Relaxed structures from a DFT study of an O vacancy in a stack of amorphous HfO2 between TiN(001) electrodes

They can include metastable forms and reference structures, such as a clean host or a free molecule. Learned potentials proposed many of the starting structures, and made any amorphous part.

A periodic cell (Hf53N65O105Ti65), relaxed in HSE06:
288
Lattice="10.79 0 0 0 10.79 0 -0.3902 -0.1193 27.2244" pbc="T T T"
Ti 4.076 3.238 0.015
N 10.28 4.46 0.014
N 5.305 7.789 0.025
N 9.39 8.659 0.012
N 0.317 0.311 0.08
Ti 2.375 0.714 0.065
N 4.47 1.152 0.099
Ti 6.543 1.682 0.081
N 8.604 1.991 0.098
Ti 10.678 2.269 0.132
Ti 8.118 4.086 0.084
Ti 1.646 4.909 0.092
Ti 5.646 5.716 0.07
N 7.772 6.155 0.096
Ti 9.862 6.599 0.079
N 1.133 6.938 0.064
Ti 3.22 7.348 0.077
Ti 7.34 8.114 0.092
Ti 0.683 9.074 0.13
Ti 4.9 9.889 0.101
Ti 9.058 10.753 0.14
Ti 2.827 9.44 2.04
N 2.383 0.736 2.141
N 10.686 2.4 2.129
Ti 1.969 2.802 2.106
N 4.042 3.236 2.094
Ti 6.132 3.596 2.082
N 8.19 4.062 2.133
Ti 10.267 4.508 2.096
N 1.56 4.872 2.119
Ti 3.597 5.339 2.068
N 5.705 5.717 2.108
N 3.217 7.367 2.131
N 7.361 8.21 2.129
Ti 9.45 8.575 2.061
Ti 6.89 10.343 2.059
Ti 0.317 0.335 2.196
Ti 4.472 1.113 2.155
N 6.538 1.576 2.161
Ti 8.63 2.021 2.172
Ti 7.802 6.112 2.183
N 9.852 6.548 2.16
Ti 1.128 6.921 2.171
Ti 5.307 7.825 2.177
N 0.739 9.033 2.17
N 4.86 9.861 2.16
N 9.032 10.708 2.155
N 4.456 1.149 4.241
N 8.608 1.972 4.244
Ti 10.691 2.352 4.177
N 1.98 2.804 4.233
Ti 4.054 3.264 4.187
N 6.118 3.635 4.221
Ti 8.171 4.045 4.22
N 10.273 4.47 4.222
Ti 1.611 4.864 4.175
N 3.622 5.295 4.222
Ti 5.647 5.731 4.218
N 7.783 6.136 4.234
N 1.145 6.964 4.227
Ti 3.23 7.376 4.23
N 5.298 7.79 4.209
N 9.443 8.619 4.25
Ti 0.728 9.091 4.215
N 2.807 9.454 4.24
Ti 4.862 9.817 4.249
N 6.947 10.276 4.236
N 0.322 0.322 4.269
Ti 2.373 0.723 4.287
Ti 6.548 1.517 4.295
Ti 9.87 6.582 4.299
Ti 7.356 8.242 4.269
Ti 9.053 10.681 4.304
Ti 0.288 0.33 6.348
N 6.545 1.563 6.335
Ti 8.572 2.014 6.327
Ti 1.968 2.792 6.335
N 4.038 3.214 6.306
Ti 6.095 3.598 6.317
N 8.197 4.043 6.33
Ti 10.315 4.506 6.32
N 1.556 4.876 6.348
N 5.712 5.708 6.293
Ti 7.836 6.091 6.312
N 9.865 6.524 6.35
Ti 1.086 6.951 6.274
N 3.219 7.367 6.305
Ti 5.334 7.803 6.256
N 7.395 8.198 6.346
N 0.72 9.044 6.337
N 4.883 9.868 6.347
N 2.371 0.761 6.351
Ti 4.473 1.194 6.37
N 10.678 2.39 6.374
Ti 3.619 5.226 6.397
Ti 9.481 8.562 6.4
Ti 2.781 9.489 6.439
Ti 6.957 10.297 6.397
N 9.021 10.692 6.383
Ti 3.243 7.346 8.236
N 6.118 3.627 8.342
Ti 5.69 5.752 8.328
Ti 2.288 0.764 8.384
Ti 6.571 1.497 8.361
N 1.945 2.832 8.415
Ti 4.05 3.338 8.381
Ti 8.196 3.962 8.37
N 10.278 4.457 8.405
N 7.8 6.106 8.45
Ti 9.948 6.518 8.383
N 1.157 6.973 8.383
N 5.303 7.797 8.384
Ti 7.334 8.246 8.369
Ti 0.765 9 8.39
Ti 4.886 9.764 8.376
Ti 9.068 10.706 8.429
N 0.318 0.33 8.523
N 4.428 1.172 8.519
N 8.578 1.952 8.494
Ti 10.646 2.456 8.523
Ti 1.534 4.867 8.475
N 3.624 5.352 8.517
N 2.827 9.413 8.539
N 9.494 8.612 8.554
N 6.941 10.23 8.568
O 8.177 4.034 10.392
O 5.733 5.762 10.369
O 7.617 8.137 10.448
O 10.383 2.279 10.483
O 0.743 9.251 10.513
O 2.42 0.581 10.608
O 6.525 1.293 10.567
O 4.071 3.356 10.55
O 1.672 5.184 10.562
Hf 7.693 5.968 10.596
O 9.811 6.486 10.562
O 4.789 10.057 10.622
Hf 4.426 1.424 10.664
Hf 3.77 5.353 10.693
Hf 2.832 9.261 10.654
O 9 10.646 10.675
Hf 9.71 8.493 11.11
Hf 0.299 0.585 11.237
Hf 8.309 2.212 11.219
O 3.421 7.391 11.165
Hf 6.777 9.886 11.237
Hf 0.562 5.581 12.167
O 5.712 8.476 12.525
O 8.341 9.012 12.61
O 4.105 1.644 12.726
O 7.262 3.07 12.713
O 7.636 6.112 12.653
O 10.542 7.423 12.718
O 1.268 1.387 12.821
O 9.572 1.554 12.788
O 4.217 5.394 12.786
O 2.625 9.276 12.83
O -0.11 9.93 12.82
O 6.976 0.265 12.95
O 10.014 4.34 12.975
O 1.865 4 13.073
Hf 3.981 7.48 13.261
O 1.884 6.6 13.534
Hf 3.77 3.586 13.673
Hf 2.777 0.438 13.752
Hf 7.197 7.776 13.776
Hf 8.962 10.658 13.811
Hf 7.812 4.488 13.87
Hf 0.372 2.877 14
Hf 0.852 8.456 14.111
O 5.494 7.159 14.667
O 4.411 10.294 14.736
Hf 6.109 0.687 14.778
O 2.469 2.184 14.87
O 7.38 9.397 14.994
O 5.023 2.333 15.05
O 6.306 4.688 15.122
O 8.034 1.165 15.222
O 2.962 7.886 15.174
O 1.741 10.14 15.188
O 8.213 6.543 15.295
O 9.896 9.586 15.346
O 9.011 3.844 15.365
O -0.099 1.518 15.479
O 3.463 4.512 15.477
O 0.604 4.627 15.462
Hf 2.067 5.979 15.627
O 0.314 7.164 15.773
Hf 9.75 5.539 16.393
Hf 6.234 6.214 16.386
Hf 3.78 9.386 16.467
Hf 3.631 2.594 16.586
Hf 0.39 10.65 16.643
Hf 8.993 2.327 16.705
O 6.186 10.679 16.738
Hf 8.05 9.617 16.92
O 3.391 0.666 17.137
O 4.805 7.727 17.133
O 9.324 0.456 17.446
O 7.794 5.321 17.606
O 10.233 3.581 17.718
O 2.128 6.343 17.7
O 1.995 9.29 17.711
O 5.23 2.447 17.843
O 5.12 5.162 17.832
O 7.277 7.858 17.831
O 2.51 3.521 18.03
O 10.148 9.111 17.992
O 1.07 1.084 18.116
O 10.102 6.411 18.266
Hf 6.653 3.745 18.485
Hf 0.831 7.738 18.539
O 4.474 9.8 18.515
Hf 5.912 0.703 18.67
O 7.574 10.369 18.835
Hf 3.372 5.184 18.959
Hf 2.673 0.082 19.068
Hf 0.733 2.867 19.145
Hf 5.421 8.051 19.07
Hf 8.35 6.505 19.399
Hf 9.53 10.36 19.612
O 9.825 1.566 19.836
O 6.947 2.116 19.829
O 3.848 7.01 19.972
O 7.731 4.516 20.086
O 6.446 6.631 20.141
O 0.718 10.029 20.119
O 4.46 0.998 20.178
O 8.662 8.47 20.207
O 4.603 4.209 20.332
O 1.974 1.618 20.441
O 2.023 4.357 20.375
O 1.171 7.096 20.41
O 10.373 3.801 20.576
O 5.964 9.348 20.607
Hf 8.589 2.805 20.813
O 3.056 9.638 20.782
O 9.373 6.235 21.208
Hf 3.409 2.862 21.533
Hf 0.452 5.356 21.522
Hf 5.703 5.37 21.677
Hf 2.788 7.639 21.791
Hf 4.716 10.427 21.822
O 9.049 10.597 21.8
Hf 1.513 -0.022 21.859
Hf 7.651 9.044 21.861
O 3.303 0.946 22.558
O 8.417 2.356 22.718
O 4.956 3.496 22.75
O 4.165 6.175 22.707
O 6.645 7.241 22.693
O 1.723 6.233 22.843
O 4.282 8.664 22.787
O 7.089 4.765 22.946
O 1.728 9.117 22.949
O 2.197 3.552 22.985
O 6.431 10.363 22.975
O 0.529 1.182 23.083
O 10.08 4.816 23.145
Hf 8.537 6.181 23.07
O 8.986 8.187 23.123
Hf 9.416 0.999 23.59
Hf 2.943 5.244 24.345
Hf 5.167 7.559 24.318
Hf 5.912 3.599 24.631
Hf 1.699 2.398 24.721
O 5.123 5.564 25.013
O 3.08 7.262 25.015
Hf 2.312 9.279 25.019
O 8.553 10.524 24.959
O 6.108 1.624 25.099
O 10.326 2.316 25.074
O 3.593 3.316 25.133
Hf 9.833 4.332 25.147
O 9.238 6.389 25.078
Hf 9.197 8.469 25.137
Hf 6.384 10.452 25.099
O 2.119 0.518 25.207
O 1.18 4.565 25.188
O 6.925 8.287 25.163
O 0.328 8.944 25.249
O 4.532 9.541 25.154
O 7.838 3.923 25.258
N 1.6 2.638 27.083
N 5.711 3.572 27.075
N 3.23 5.192 27.166
N 2.421 9.31 27.161
N 6.566 10.215 27.209

A periodic cell (Hf53N65O105Ti65), relaxed in HSE06:
288
Lattice="10.79 0 0 0 10.79 0 -0.3902 -0.1193 27.2244" pbc="T T T"
N 5.273 7.775 0.033
N 9.367 8.636 0.008
N 6.928 10.305 -0.002
N 0.287 0.294 0.084
Ti 2.345 0.708 0.075
N 4.431 1.132 0.12
Ti 6.51 1.636 0.094
N 8.566 1.979 0.085
Ti 10.645 2.255 0.128
Ti 4.006 3.215 0.051
Ti 8.082 4.076 0.076
Ti 1.602 4.893 0.086
Ti 5.602 5.719 0.081
N 7.737 6.136 0.099
Ti 9.826 6.568 0.074
N 1.098 6.924 0.068
Ti 3.184 7.328 0.082
Ti 7.319 8.1 0.099
Ti 0.65 9.058 0.131
Ti 4.87 9.864 0.11
Ti 9.028 10.735 0.132
N 2.35 0.721 2.149
N 10.649 2.386 2.128
Ti 1.929 2.786 2.115
N 4.009 3.221 2.112
Ti 6.109 3.579 2.062
N 8.157 4.047 2.132
Ti 10.22 4.499 2.078
N 1.522 4.86 2.118
Ti 3.568 5.331 2.074
N 5.673 5.703 2.116
N 3.186 7.355 2.137
N 7.332 8.196 2.134
Ti 9.423 8.555 2.063
Ti 2.794 9.425 2.051
Ti 6.865 10.33 2.067
Ti 0.284 0.314 2.199
Ti 4.438 1.097 2.168
N 6.508 1.559 2.169
Ti 8.597 2.008 2.17
Ti 7.769 6.095 2.185
N 9.82 6.533 2.159
Ti 1.095 6.913 2.173
Ti 5.276 7.811 2.183
N 0.708 9.018 2.171
N 4.832 9.847 2.168
N 9.002 10.693 2.153
N 4.428 1.138 4.248
N 8.582 1.961 4.241
Ti 10.668 2.345 4.177
N 1.95 2.794 4.239
Ti 4.014 3.256 4.194
N 6.091 3.624 4.218
Ti 8.15 4.031 4.223
N 10.243 4.459 4.219
Ti 1.582 4.852 4.178
N 3.593 5.285 4.226
Ti 5.619 5.719 4.217
N 7.756 6.125 4.234
N 1.117 6.953 4.228
Ti 3.201 7.361 4.234
N 5.271 7.777 4.213
Ti 0.699 9.08 4.217
N 2.779 9.443 4.245
N 6.92 10.266 4.24
N 0.294 0.312 4.27
Ti 2.343 0.715 4.292
Ti 6.52 1.506 4.299
Ti 9.844 6.566 4.3
Ti 7.332 8.233 4.274
N 9.418 8.609 4.251
Ti 4.836 9.804 4.252
Ti 9.026 10.673 4.304
Ti 0.263 0.321 6.346
N 6.522 1.555 6.338
Ti 8.548 2.008 6.322
Ti 1.944 2.785 6.336
N 4.015 3.207 6.307
Ti 6.072 3.588 6.321
N 8.175 4.035 6.328
Ti 10.292 4.501 6.324
N 1.533 4.87 6.348
N 5.69 5.701 6.294
Ti 7.815 6.082 6.309
N 9.842 6.516 6.349
Ti 1.063 6.944 6.275
N 3.197 7.36 6.308
Ti 5.313 7.795 6.259
N 7.373 8.19 6.347
N 0.697 9.037 6.339
N 2.349 0.753 6.355
Ti 4.452 1.188 6.369
N 10.655 2.383 6.373
Ti 3.597 5.219 6.396
Ti 9.458 8.551 6.4
Ti 2.76 9.482 6.441
N 4.862 9.861 6.35
Ti 6.936 10.291 6.398
N 8.998 10.684 6.385
Ti 3.228 7.342 8.239
N 6.1 3.622 8.342
Ti 5.674 5.747 8.326
Ti 2.267 0.763 8.386
Ti 6.556 1.491 8.362
N 1.925 2.827 8.416
Ti 4.031 3.334 8.38
Ti 8.178 3.953 8.37
N 10.259 4.451 8.407
N 7.782 6.1 8.443
Ti 9.929 6.512 8.382
N 1.139 6.968 8.383
N 5.284 7.793 8.384
Ti 7.311 8.242 8.37
Ti 0.752 8.997 8.39
Ti 4.865 9.762 8.381
Ti 9.053 10.704 8.432
N 0.3 0.325 8.516
N 4.41 1.17 8.518
N 8.561 1.947 8.487
Ti 10.626 2.45 8.524
Ti 1.515 4.861 8.476
N 3.608 5.348 8.515
N 2.809 9.411 8.54
N 9.48 8.609 8.555
N 6.924 10.227 8.57
O 8.157 4.025 10.39
O 5.722 5.761 10.358
O 7.604 8.136 10.443
O 10.366 2.275 10.48
O 4.058 3.357 10.543
O 9.795 6.486 10.55
O 0.734 9.262 10.515
O 2.408 0.588 10.607
O 6.511 1.297 10.565
O 1.667 5.184 10.552
Hf 7.686 5.963 10.589
O 4.779 10.062 10.614
Hf 4.413 1.427 10.666
Hf 3.766 5.354 10.696
Hf 2.823 9.267 10.655
O 8.991 10.647 10.67
Hf 9.704 8.49 11.09
Hf 8.297 2.206 11.232
O 3.413 7.396 11.153
Hf 6.774 9.892 11.231
Hf 0.294 0.597 11.26
Hf 0.588 5.593 12.17
O 5.717 8.497 12.508
O 7.618 6.112 12.63
O 8.356 9.02 12.598
O 4.111 1.657 12.724
O 7.27 3.073 12.729
O 10.575 7.439 12.692
O 1.276 1.413 12.828
O 9.576 1.553 12.788
O 4.237 5.404 12.777
O 2.641 9.294 12.829
O -0.094 9.945 12.844
O 6.992 0.281 12.943
O 10.034 4.355 12.954
O 1.887 4.021 13.074
Hf 4 7.494 13.254
O 1.923 6.623 13.527
Hf 3.794 3.602 13.68
Hf 2.783 0.462 13.768
Hf 7.216 7.788 13.759
Hf 8.972 10.658 13.817
Hf 7.834 4.507 13.865
Hf 0.39 2.912 14.014
Hf 0.896 8.468 14.089
O 5.512 7.176 14.649
O 4.426 10.332 14.742
Hf 6.128 0.715 14.772
O 2.493 2.208 14.878
O 5.046 2.361 15.042
O 7.376 9.403 14.988
O 6.336 4.709 15.118
O 8.061 1.143 15.248
O 8.275 6.568 15.194
O 3.008 7.912 15.174
O 1.748 10.151 15.189
O 9.081 3.851 15.323
O 0.648 4.665 15.449
O 9.872 9.632 15.393
O -0.061 1.537 15.486
O 3.496 4.539 15.48
Hf 2.113 6.014 15.639
O 0.356 7.204 15.735
Hf 9.777 5.599 16.331
Hf 6.248 6.252 16.369
Hf 3.84 9.417 16.488
Hf 3.662 2.62 16.6
Hf 9.069 2.352 16.691
Hf 0.422 10.657 16.662
O 6.188 10.705 16.741
Hf 8.064 9.691 16.908
O 4.847 7.757 17.142
O 3.419 0.693 17.163
O 9.36 0.498 17.477
O 7.852 5.407 17.45
O 10.295 3.575 17.731
O 2.191 6.375 17.706
O 2.056 9.309 17.725
O 5.274 2.49 17.827
O 5.174 5.202 17.831
O 7.324 7.907 17.818
O 2.549 3.533 18.045
O 10.225 9.161 18.01
O 1.081 1.074 18.166
O 10.178 6.447 18.202
Hf 6.774 3.786 18.382
Hf 0.891 7.767 18.55
O 4.531 9.817 18.542
Hf 5.953 0.769 18.679
O 7.598 10.423 18.858
Hf 3.414 5.184 18.965
Hf 2.72 0.094 19.092
Hf 5.48 8.048 19.09
Hf 0.73 2.862 19.192
Hf 8.43 6.552 19.32
Hf 9.58 10.439 19.608
O 8.114 4.541 19.704
O 7.005 2.243 19.794
O 9.793 1.627 19.904
O 3.94 6.992 20.027
O 6.541 6.592 20.13
O 4.547 1.004 20.212
O 8.724 8.509 20.186
O 0.766 10.078 20.159
O 4.624 4.211 20.363
O 2.069 4.388 20.385
O 1.255 7.119 20.407
O 2.056 1.644 20.466
O 6.012 9.296 20.646
O 10.466 3.753 20.698
O 3.105 9.651 20.803
Hf 8.562 2.99 20.906
O 9.486 6.273 21.16
Hf 0.514 5.367 21.53
Hf 3.462 2.885 21.574
Hf 5.688 5.398 21.685
Hf 2.817 7.652 21.819
Hf 7.738 9.067 21.838
Hf 4.771 10.416 21.839
O 9.106 10.561 21.823
Hf 1.572 0.014 21.882
O 7.43 4.622 22.178
O 3.378 0.967 22.583
O 8.416 2.276 22.773
O 5.011 3.6 22.849
O 4.117 6.18 22.769
O 6.612 7.034 22.811
O 4.335 8.652 22.8
O 1.702 6.276 22.889
O 2.222 3.572 22.998
Hf 8.559 6.103 22.956
O 1.769 9.144 22.968
O 6.482 10.34 22.987
O 0.564 1.209 23.1
O 10.11 4.793 23.145
O 8.958 8.125 23.107
Hf 9.435 0.952 23.603
Hf 2.899 5.257 24.366
Hf 5.142 7.515 24.352
Hf 1.645 2.395 24.717
Hf 5.731 3.49 24.84
Hf 2.288 9.278 25.039
O 8.545 10.484 24.98
O 6.042 1.54 25.146
O 10.293 2.291 25.096
O 7.713 3.993 25.13
Hf 9.748 4.305 25.126
O 5.072 5.544 25.056
O 9.222 6.354 25.065
O 3.04 7.261 25.053
Hf 9.172 8.409 25.127
Hf 6.382 10.387 25.106
O 2.09 0.519 25.227
O 3.543 3.281 25.168
O 1.131 4.535 25.195
O 6.907 8.258 25.18
O 0.3 8.927 25.245
O 4.508 9.523 25.171
N 1.558 2.624 27.106
N 5.658 3.544 27.096
N 9.844 4.32 27.221
N 3.185 5.173 27.17
N 2.387 9.299 27.178

A periodic cell (Hf53N65O106Ti65), relaxed in HSE06:
289
Lattice="10.79 0 0 0 10.79 0 -0.3902 -0.1193 27.2244" pbc="T T T"
Ti 4.033 3.203 0.024
N 10.239 4.432 0.006
N 9.348 8.631 0.018
N 0.271 0.293 0.093
Ti 2.331 0.711 0.088
N 4.427 1.131 0.108
Ti 6.497 1.665 0.087
N 8.569 1.964 0.109
Ti 10.639 2.25 0.139
Ti 8.084 4.058 0.089
Ti 1.598 4.858 0.1
Ti 5.604 5.66 0.077
N 7.734 6.124 0.098
Ti 9.827 6.57 0.083
N 1.09 6.915 0.069
Ti 3.137 7.326 0.089
Ti 7.327 8.091 0.098
Ti 0.621 9.05 0.139
Ti 4.859 9.898 0.107
Ti 9.015 10.725 0.142
N 10.649 2.374 2.135
Ti 1.925 2.783 2.123
N 4.004 3.209 2.104
Ti 6.099 3.576 2.1
N 8.151 4.035 2.137
Ti 10.225 4.473 2.104
N 1.522 4.849 2.126
Ti 3.562 5.317 2.077
N 5.666 5.693 2.118
N 3.176 7.34 2.137
N 7.322 8.182 2.126
Ti 9.403 8.552 2.06
Ti 2.796 9.411 2.057
Ti 6.849 10.312 2.056
Ti 0.28 0.314 2.205
N 2.345 0.712 2.155
Ti 4.43 1.084 2.168
N 6.5 1.55 2.162
Ti 8.597 1.994 2.182
Ti 7.757 6.086 2.183
N 9.814 6.522 2.16
Ti 1.093 6.897 2.177
Ti 5.262 7.802 2.16
N 0.698 9.009 2.178
N 4.824 9.839 2.164
N 8.992 10.682 2.157
N 4.424 1.124 4.248
N 8.576 1.946 4.246
Ti 10.658 2.328 4.184
N 1.943 2.778 4.242
Ti 4.02 3.239 4.197
N 6.085 3.611 4.227
Ti 8.137 4.022 4.224
N 10.238 4.444 4.223
Ti 1.579 4.839 4.181
N 3.589 5.272 4.225
Ti 5.611 5.702 4.213
N 7.751 6.111 4.233
N 1.11 6.938 4.231
Ti 3.189 7.351 4.224
N 5.266 7.765 4.201
Ti 0.686 9.063 4.228
N 2.773 9.43 4.244
Ti 4.839 9.797 4.247
N 6.913 10.251 4.236
N 0.286 0.298 4.276
Ti 2.347 0.697 4.291
Ti 6.513 1.492 4.291
Ti 9.839 6.559 4.296
Ti 7.331 8.218 4.268
N 9.41 8.594 4.251
Ti 9.01 10.648 4.308
N 6.516 1.538 6.335
Ti 8.55 1.988 6.321
Ti 1.936 2.766 6.338
N 4.009 3.189 6.309
Ti 6.069 3.579 6.313
N 8.168 4.017 6.331
Ti 10.282 4.478 6.32
N 5.681 5.685 6.291
Ti 7.802 6.066 6.308
N 9.837 6.5 6.347
Ti 1.061 6.927 6.274
N 3.191 7.343 6.305
Ti 5.307 7.779 6.257
N 7.367 8.172 6.337
N 0.692 9.018 6.338
N 4.855 9.844 6.345
Ti 0.267 0.306 6.352
N 2.343 0.737 6.355
Ti 4.438 1.165 6.37
N 10.649 2.366 6.377
N 1.528 4.853 6.35
Ti 3.592 5.205 6.395
Ti 9.451 8.538 6.405
Ti 2.756 9.467 6.436
Ti 6.925 10.267 6.404
N 8.995 10.666 6.385
Ti 3.216 7.319 8.235
N 6.094 3.602 8.339
Ti 5.665 5.724 8.324
Ti 2.272 0.744 8.386
Ti 6.546 1.478 8.362
N 1.916 2.808 8.419
Ti 4.023 3.316 8.379
Ti 8.165 3.926 8.367
N 10.25 4.43 8.406
N 7.774 6.076 8.436
Ti 9.928 6.488 8.38
N 1.135 6.949 8.382
N 5.279 7.773 8.377
Ti 7.315 8.215 8.361
Ti 0.741 8.975 8.384
Ti 4.873 9.745 8.375
Ti 9.037 10.689 8.429
N 0.298 0.311 8.527
N 4.404 1.151 8.521
N 8.557 1.927 8.473
Ti 10.619 2.436 8.528
Ti 1.512 4.847 8.474
N 3.603 5.33 8.517
N 2.809 9.389 8.537
N 9.477 8.586 8.564
N 6.92 10.204 8.59
O 8.132 3.987 10.401
O 5.716 5.739 10.355
O 7.593 8.098 10.42
O 6.5 1.301 10.54
O 10.341 2.256 10.48
O 9.786 6.453 10.54
O 0.741 9.233 10.499
O 2.412 0.561 10.616
O 4.045 3.337 10.553
O 1.664 5.169 10.556
Hf 7.683 5.931 10.579
O 4.777 10.041 10.616
Hf 4.411 1.409 10.666
Hf 3.763 5.339 10.698
Hf 2.826 9.235 10.653
O 8.983 10.63 10.67
Hf 9.708 8.454 11.055
Hf 0.294 0.575 11.22
O 3.407 7.371 11.167
Hf 6.78 9.862 11.177
Hf 8.267 2.184 11.269
Hf 0.602 5.567 12.187
O 5.716 8.451 12.5
O 7.626 6.074 12.618
O 8.352 8.965 12.55
O 10.587 7.416 12.675
O 1.269 1.397 12.799
O 4.157 1.629 12.751
O 9.578 1.552 12.808
O 7.252 3.038 12.784
O 4.242 5.39 12.782
O 2.628 9.261 12.828
O -0.097 9.92 12.799
O 7.02 0.296 12.856
O 10.045 4.334 12.971
O 1.883 4.009 13.066
Hf 4.006 7.471 13.281
O 1.934 6.616 13.561
Hf 2.769 0.438 13.746
Hf 3.792 3.597 13.683
Hf 7.202 7.739 13.728
Hf 8.956 10.617 13.721
Hf 7.829 4.506 13.899
Hf 0.397 2.882 14.002
Hf 0.89 8.452 14.07
Hf 6.083 0.747 14.678
O 5.53 7.157 14.683
O 4.429 10.32 14.675
O 2.458 2.192 14.846
O 7.354 9.414 14.841
O 5.017 2.376 15.098
O 6.336 4.714 15.136
O 1.713 10.14 15.141
O 8.284 6.468 15.211
O 3.064 7.904 15.217
O 8.06 1.017 15.261
O 9.867 9.652 15.345
O 9.063 3.839 15.35
O -0.062 1.56 15.535
O 3.447 4.531 15.454
O 0.64 4.677 15.488
Hf 2.114 6.045 15.684
O 0.357 7.207 15.742
Hf 9.794 5.567 16.384
Hf 6.309 6.253 16.419
Hf 3.957 9.44 16.496
O 6.105 -0.068 16.628
Hf 3.565 2.655 16.601
Hf 9.08 2.315 16.666
Hf 8.109 9.799 16.671
Hf 0.467 10.629 16.661
O 3.398 0.68 17.096
O 5.021 7.84 17.21
O 7.561 7.95 17.425
O 9.397 0.464 17.503
O 7.369 2.43 17.636
O 10.234 3.588 17.749
O 5.054 5.171 17.731
O 7.81 5.27 17.668
O 2.126 9.296 17.737
O 2.232 6.441 17.755
O 4.979 2.569 18.015
O 2.42 3.612 18.011
O 10.282 9.147 17.964
O 1.122 1.067 18.132
O 10.17 6.451 18.263
O 4.624 9.923 18.536
Hf 5.946 0.916 18.623
Hf 0.909 7.8 18.625
Hf 6.443 3.916 18.669
O 7.474 10.261 18.686
Hf 6.134 8.5 18.841
Hf 3.413 5.251 19.019
Hf 2.774 0.085 19.066
Hf 0.764 2.856 19.131
Hf 8.466 6.43 19.454
Hf 9.548 10.352 19.527
O 6.439 6.674 19.627
O 9.809 1.544 19.839
O 6.914 2.102 20.02
O 8.543 8.469 20.09
O 0.685 9.903 20.122
O 4.467 1.043 20.209
O 4.83 4.152 20.186
O 7.674 4.579 20.272
O 1.958 1.553 20.443
O 2.149 4.26 20.429
O 3.963 6.632 20.431
O 1.297 7.026 20.441
O 10.404 3.804 20.547
O 6.03 9.421 20.673
Hf 8.598 2.796 20.847
O 3.088 9.602 20.792
O 9.54 6.258 21.182
Hf 3.447 2.805 21.507
Hf 0.556 5.282 21.563
Hf 5.646 5.539 21.6
Hf 1.497 -0.073 21.832
Hf 4.732 10.412 21.849
O 9.125 10.579 21.78
Hf 2.892 7.593 21.889
Hf 7.685 9.078 21.876
O 6.894 7.159 22.128
O 3.301 0.94 22.563
O 8.431 2.351 22.743
O 4.876 3.6 22.718
O 1.799 6.177 22.893
O 4.366 8.673 22.887
O 2.156 3.511 22.97
Hf 8.541 6.171 22.993
O 4.284 6.254 22.968
O 1.748 9.121 22.985
O 6.471 10.398 22.991
O 0.535 1.137 23.088
O 10.059 4.769 23.116
O 6.952 4.891 23.086
O 8.999 8.17 23.131
Hf 9.414 0.957 23.59
Hf 2.937 5.172 24.399
Hf 5.905 3.64 24.588
Hf 4.98 7.561 24.62
Hf 1.65 2.372 24.673
Hf 2.22 9.3 25.045
O 8.52 10.503 24.965
O 6.064 1.633 25.091
O 10.299 2.284 25.065
O 3.55 3.266 25.138
Hf 9.789 4.309 25.131
O 9.198 6.352 25.052
O 2.958 7.248 25.11
O 6.868 8.253 25.073
Hf 9.132 8.429 25.143
Hf 6.348 10.468 25.085
O 2.066 0.514 25.24
O 1.141 4.514 25.19
O 5.066 5.509 25.165
O 4.455 9.584 25.211
O 7.813 3.867 25.277
O 0.259 8.939 25.259
N 1.551 2.619 27.117
N 5.675 3.54 27.11
N 3.176 5.163 27.176
N 4.88 7.642 27.161
N 2.367 9.298 27.189
N 6.526 10.192 27.195
